Relaxed crystal structures

NaBaPd (Pnma), relaxed in r2SCAN:
{"group": "Pnma", "cell": {"a": 8.027, "b": 4.558, "c": 9.712}, "sites": [["Ba", "4c", 0.0451, 0.25, 0.6754], ["Pd", "4c", 0.2404, 0.25, 0.3666], ["Na", "4c", 0.1265, 0.25, 0.0525]]}

CsKPd (Pnma), relaxed in r2SCAN:
{"group": "Pnma", "cell": {"a": 8.899, "b": 5.372, "c": 9.837}, "sites": [["Cs", "4c", 0.0196, 0.25, 0.6775], ["Pd", "4c", 0.2715, 0.25, 0.394], ["K", "4c", 0.1462, 0.25, 0.0762]]}

LiBaPd (Pnma), relaxed in r2SCAN:
{"group": "Pnma", "cell": {"a": 7.709, "b": 4.361, "c": 9.371}, "sites": [["Ba", "4c", 0.0366, 0.25, 0.6816], ["Pd", "4c", 0.2697, 0.25, 0.3915], ["Li", "4c", 0.1172, 0.25, 0.0416]]}

BaPdZn (P4/nmm), relaxed in PBEsol:
{"group": "P4/nmm", "origin": 2, "cell": {"a": 4.455, "c": 7.53}, "sites": [["Zn", "2a", 0.75, 0.25, 0], ["Pd", "2c", 0.25, 0.25, 0.1787], ["Ba", "2c", 0.25, 0.25, 0.6749]]}

BaMgPd (P4/nmm), relaxed in PBEsol:
{"group": "P4/nmm", "origin": 2, "cell": {"a": 4.414, "c": 8.291}, "sites": [["Mg", "2a", 0.75, 0.25, 0], ["Pd", "2c", 0.25, 0.25, 0.1984], ["Ba", "2c", 0.25, 0.25, 0.6618]]}

BaPdCd (P4/nmm), relaxed in PBEsol:
{"group": "P4/nmm", "origin": 2, "cell": {"a": 4.458, "c": 8.058}, "sites": [["Cd", "2a", 0.75, 0.25, 0], ["Pd", "2c", 0.25, 0.25, 0.2162], ["Ba", "2c", 0.25, 0.25, 0.6632]]}

RaPdSi (P213), relaxed in PBEsol:
{"group": "P2_13", "cell": {"a": 6.721}, "sites": [["Ra", "4a", 0.1396, 0.1396, 0.1396], ["Pd", "4a", 0.4058, 0.4058, 0.4058], ["Si", "4a", 0.8463, 0.8463, 0.8463]]}

RaPdSi (P213), relaxed in r2SCAN:
{"group": "P2_13", "cell": {"a": 6.807}, "sites": [["Ra", "4a", 0.14, 0.14, 0.14], ["Pd", "4a", 0.4047, 0.4047, 0.4047], ["Si", "4a", 0.8473, 0.8473, 0.8473]]}

RaPdSi (P21/c), relaxed in r2SCAN:
{"group": "P2_1/c", "cell": {"a": 6.858, "b": 6.871, "c": 7.958, "beta": 118.73}, "sites": [["Ra", "4e", 0.317, 0.6336, 0.1186], ["Pd", "4e", 0.0962, 0.108, 0.1742], ["Si", "4e", 0.1768, 0.1489, 0.9115]]}

RaPdSi (Pnma), relaxed in r2SCAN:
{"group": "Pnma", "cell": {"a": 6.356, "b": 4.395, "c": 12.305}, "sites": [["Ra", "4c", 0.1186, 0.25, 0.6495], ["Pd", "4c", 0.6083, 0.25, 0.544], ["Si", "4c", 0.3797, 0.25, 0.3833]]}
